Relaxed crystal structures

Pt8GaAlGe6 (Pm), relaxed in r2SCAN:
{"group": "Pm", "cell": {"a": 11.391, "b": 3.684, "c": 6.181, "beta": 90.28}, "sites": [["Pt", "1a", 0, 0, 0.194], ["Pt", "1a", 0.4987, 0, 0.1969], ["Pt", "1a", 0.252, 0, 0.3125], ["Pt", "1a", 0.7496, 0, 0.3052], ["Ge", "1a", 0.0952, 0, 0.587], ["Ga", "1a", 0.5891, 0, 0.5836], ["Ge", "1a", 0.3458, 0, 0.9144], ["Ge", "1a", 0.8413, 0, 0.9141], ["Pt", "1b", 0.0022, 0.5, 0.8087], ["Pt", "1b", 0.4988, 0.5, 0.8079], ["Pt", "1b", 0.252, 0.5, 0.6939], ["Pt", "1b", 0.7506, 0.5, 0.6932], ["Al", "1b", 0.4123, 0.5, 0.4196], ["Ge", "1b", 0.9052, 0.5, 0.4146], ["Ge", "1b", 0.1602, 0.5, 0.0891], ["Ge", "1b", 0.6542, 0.5, 0.0873]]}

Pt8AlGe7 (Pm), relaxed in OFR2:
{"group": "Pm", "cell": {"a": 11.441, "b": 3.688, "c": 6.1, "beta": 90.08}, "sites": [["Pt", "1a", 0, 0, 0.194], ["Pt", "1a", 0.498, 0, 0.1924], ["Pt", "1a", 0.2509, 0, 0.3106], ["Pt", "1a", 0.7491, 0, 0.3088], ["Ge", "1a", 0.0942, 0, 0.5885], ["Ge", "1a", 0.5869, 0, 0.58], ["Ge", "1a", 0.343, 0, 0.9122], ["Ge", "1a", 0.8417, 0, 0.9138], ["Pt", "1b", 0.0001, 0.5, 0.8077], ["Pt", "1b", 0.4989, 0.5, 0.8041], ["Pt", "1b", 0.2506, 0.5, 0.6923], ["Pt", "1b", 0.7491, 0.5, 0.693], ["Al", "1b", 0.4068, 0.5, 0.4106], ["Ge", "1b", 0.9056, 0.5, 0.4133], ["Ge", "1b", 0.1575, 0.5, 0.0892], ["Ge", "1b", 0.6551, 0.5, 0.0879]]}

Pt8AlSnGe6 (Pm), relaxed in OFR2:
{"group": "Pm", "cell": {"a": 11.568, "b": 3.717, "c": 6.143, "beta": 89.74}, "sites": [["Pt", "1a", 0, 0, 0.194], ["Pt", "1a", 0.5052, 0, 0.2074], ["Pt", "1a", 0.2485, 0, 0.3061], ["Pt", "1a", 0.7538, 0, 0.3094], ["Ge", "1a", 0.0905, 0, 0.5843], ["Ge", "1a", 0.5946, 0, 0.5825], ["Sn", "1a", 0.3469, 0, 0.9017], ["Ge", "1a", 0.8443, 0, 0.9154], ["Pt", "1b", -0.0018, 0.5, 0.8084], ["Pt", "1b", 0.5125, 0.5, 0.8041], ["Pt", "1b", 0.241, 0.5, 0.67], ["Pt", "1b", 0.7554, 0.5, 0.6968], ["Al", "1b", 0.4075, 0.5, 0.4136], ["Ge", "1b", 0.9072, 0.5, 0.4122], ["Ge", "1b", 0.1555, 0.5, 0.0847], ["Ge", "1b", 0.6596, 0.5, 0.0956]]}

Pt8AlGe6As (Pm), relaxed in OFR2:
{"group": "Pm", "cell": {"a": 11.464, "b": 3.709, "c": 6.102, "beta": 90.03}, "sites": [["Pt", "1a", 0, 0, 0.194], ["Pt", "1a", 0.4973, 0, 0.1965], ["Pt", "1a", 0.2493, 0, 0.3093], ["Pt", "1a", 0.7496, 0, 0.3097], ["Ge", "1a", 0.0936, 0, 0.5881], ["Ge", "1a", 0.5879, 0, 0.5814], ["As", "1a", 0.3437, 0, 0.9122], ["Ge", "1a", 0.8414, 0, 0.9151], ["Pt", "1b", -0.0008, 0.5, 0.8073], ["Pt", "1b", 0.5, 0.5, 0.8026], ["Pt", "1b", 0.2466, 0.5, 0.6869], ["Pt", "1b", 0.7502, 0.5, 0.6951], ["Al", "1b", 0.4064, 0.5, 0.4122], ["Ge", "1b", 0.9049, 0.5, 0.4123], ["Ge", "1b", 0.1542, 0.5, 0.0906], ["Ge", "1b", 0.6558, 0.5, 0.0897]]}

Pt4AlGe3 (Pmn21), relaxed in OFR2:
{"group": "Pmn2_1", "cell": {"a": 7.338, "b": 6.125, "c": 5.68}, "sites": [["Pt", "4b", 0.2545, 0.9422, 0], ["Pt", "2a", 0, 0.5571, -0.0059], ["Pt", "2a", 0, 0.4456, 0.4991], ["Ge", "4b", 0.2471, 0.3329, 0.1801], ["Al", "2a", 0, 0.1646, 0.818], ["Ge", "2a", 0, 0.8395, 0.3062]]}

Pt8Ga2AlGe5 (Pm), relaxed in OFR2:
{"group": "Pm", "cell": {"a": 11.299, "b": 3.663, "c": 6.172, "beta": 90.21}, "sites": [["Pt", "1a", 0, 0, 0.194], ["Pt", "1a", 0.4979, 0, 0.1994], ["Pt", "1a", 0.2506, 0, 0.3075], ["Pt", "1a", 0.7488, 0, 0.3039], ["Ge", "1a", 0.0944, 0, 0.5861], ["Ga", "1a", 0.5871, 0, 0.5842], ["Ga", "1a", 0.3445, 0, 0.9104], ["Ge", "1a", 0.8401, 0, 0.9149], ["Pt", "1b", -0.0012, 0.5, 0.8084], ["Pt", "1b", 0.4962, 0.5, 0.8055], ["Pt", "1b", 0.2474, 0.5, 0.6905], ["Pt", "1b", 0.7483, 0.5, 0.6944], ["Al", "1b", 0.4091, 0.5, 0.4191], ["Ge", "1b", 0.9043, 0.5, 0.4141], ["Ge", "1b", 0.1629, 0.5, 0.0808], ["Ge", "1b", 0.6505, 0.5, 0.0872]]}

Pt8AlSnGe6 (Pm), relaxed in r2SCAN:
{"group": "Pm", "cell": {"a": 11.593, "b": 3.727, "c": 6.183, "beta": 89.78}, "sites": [["Pt", "1a", 0, 0, 0.194], ["Pt", "1a", 0.5057, 0, 0.2068], ["Pt", "1a", 0.2489, 0, 0.3058], ["Pt", "1a", 0.7539, 0, 0.3096], ["Ge", "1a", 0.0919, 0, 0.5837], ["Ge", "1a", 0.5947, 0, 0.5811], ["Sn", "1a", 0.3476, 0, 0.9027], ["Ge", "1a", 0.8451, 0, 0.9155], ["Pt", "1b", 0, 0.5, 0.8084], ["Pt", "1b", 0.5136, 0.5, 0.8037], ["Pt", "1b", 0.2434, 0.5, 0.6698], ["Pt", "1b", 0.7568, 0.5, 0.6961], ["Al", "1b", 0.4085, 0.5, 0.4131], ["Ge", "1b", 0.9083, 0.5, 0.413], ["Ge", "1b", 0.1566, 0.5, 0.0843], ["Ge", "1b", 0.6608, 0.5, 0.0937]]}
